Relaxed point defects in Nb3Pt (Pm-3n)

Each is one defect in a periodic cell, named by the atoms that it adds and removes. Nearby atoms may have rearranged, and its site needn't be the most stable one. Unless it was free, the lattice is the bulk crystal's, which may come from another functional.

Cu in place of one Nb atom (CuNb47Pt16), relaxed in PBEsol:
64
Lattice="10.2623 0 0 0 10.2623 0 0 0 10.2623" pbc="T T T"
Nb 7.687 1.285 0.01
Pt 0.009 5.131 0.041
Pt 5.134 5.131 0.007
Nb 7.687 8.977 0.01
Nb 2.537 1.273 0.057
Nb 2.537 8.989 0.057
Nb 0.028 2.509 1.293
Nb 5.141 2.556 1.28
Nb 5.141 7.707 1.28
Nb 0.028 7.754 1.293
Cu 1.283 0 2.566
Nb 3.877 0 2.566
Nb 6.414 0 2.566
Nb 8.951 0 2.566
Pt 2.558 2.598 2.566
Pt 7.706 2.59 2.566
Nb 1.279 5.131 2.566
Nb 3.841 5.131 2.566
Nb 6.412 5.131 2.566
Nb 8.988 5.131 2.566
Pt 2.558 7.665 2.566
Pt 7.706 7.672 2.566
Nb 0.028 2.509 3.839
Nb 0.028 7.754 3.839
Nb 5.141 2.556 3.851
Nb 5.141 7.707 3.851
Nb 2.537 1.273 5.074
Nb 7.687 1.285 5.121
Nb 7.703 3.85 5.133
Pt 0.009 5.131 5.091
Pt 5.134 5.131 5.124
Nb 7.703 6.412 5.133
Nb 2.537 8.989 5.074
Nb 7.687 8.977 5.121
Pt 0.007 0 5.163
Pt 5.121 0 5.156
Nb 2.57 3.838 5.158
Nb 2.57 6.424 5.158
Nb 5.125 2.568 6.416
Nb 10.258 2.592 6.404
Nb 5.125 7.695 6.416
Nb 10.258 7.67 6.404
Nb 1.287 0 7.697
Nb 3.84 0 7.697
Nb 6.416 0 7.697
Nb 8.987 0 7.697
Pt 2.557 2.525 7.697
Pt 7.694 2.558 7.697
Nb 1.283 5.131 7.697
Nb 3.848 5.131 7.697
Nb 6.414 5.131 7.697
Nb 8.98 5.131 7.697
Pt 2.557 7.737 7.697
Pt 7.694 7.704 7.697
Nb 5.125 2.568 8.977
Nb 10.258 2.592 8.99
Nb 5.125 7.695 8.977
Nb 10.258 7.67 8.99
Pt 0.007 0 10.23
Pt 5.121 0 10.238
Nb 2.57 3.838 10.236
Nb 2.57 6.424 10.236
Nb 7.703 3.85 10.26
Nb 7.703 6.412 10.26

Cu in place of one Pt atom (CuNb48Pt15), relaxed in PBEsol:
64
Lattice="10.2623 0 0 0 10.2623 0 0 0 10.2623" pbc="T T T"
Cu 0 0 0
Pt 5.131 0 0
Nb 2.527 1.289 0
Nb 7.735 1.289 0
Nb 2.576 3.851 0
Nb 7.686 3.851 0
Pt 0 5.131 0
Pt 5.131 5.131 0
Nb 2.576 6.411 0
Nb 7.686 6.411 0
Nb 2.527 8.974 0
Nb 7.735 8.974 0
Nb 0 2.527 1.289
Nb 5.131 2.555 1.283
Nb 0 7.735 1.289
Nb 5.131 7.707 1.283
Nb 1.289 0 2.527
Nb 8.974 0 2.527
Nb 3.851 0 2.576
Nb 6.411 0 2.576
Pt 2.569 2.569 2.569
Pt 7.693 2.569 2.569
Nb 1.283 5.131 2.555
Nb 3.848 5.131 2.566
Nb 6.415 5.131 2.566
Nb 8.979 5.131 2.555
Pt 2.569 7.693 2.569
Pt 7.693 7.693 2.569
Nb 5.131 2.566 3.848
Nb 5.131 7.697 3.848
Nb 0 2.576 3.851
Nb 0 7.686 3.851
Pt 0 0 5.131
Pt 5.131 0 5.131
Nb 2.555 1.283 5.131
Nb 7.707 1.283 5.131
Nb 2.566 3.848 5.131
Nb 7.697 3.848 5.131
Pt 0 5.131 5.131
Pt 5.131 5.131 5.131
Nb 2.566 6.415 5.131
Nb 7.697 6.415 5.131
Nb 2.555 8.979 5.131
Nb 7.707 8.979 5.131
Nb 0 2.576 6.411
Nb 5.131 2.566 6.415
Nb 0 7.686 6.411
Nb 5.131 7.697 6.415
Nb 1.289 0 7.735
Nb 3.851 0 7.686
Nb 6.411 0 7.686
Nb 8.974 0 7.735
Pt 2.569 2.569 7.693
Pt 7.693 2.569 7.693
Nb 1.283 5.131 7.707
Nb 3.848 5.131 7.697
Nb 6.415 5.131 7.697
Nb 8.979 5.131 7.707
Pt 2.569 7.693 7.693
Pt 7.693 7.693 7.693
Nb 0 2.527 8.974
Nb 5.131 2.555 8.979
Nb 0 7.735 8.974
Nb 5.131 7.707 8.979
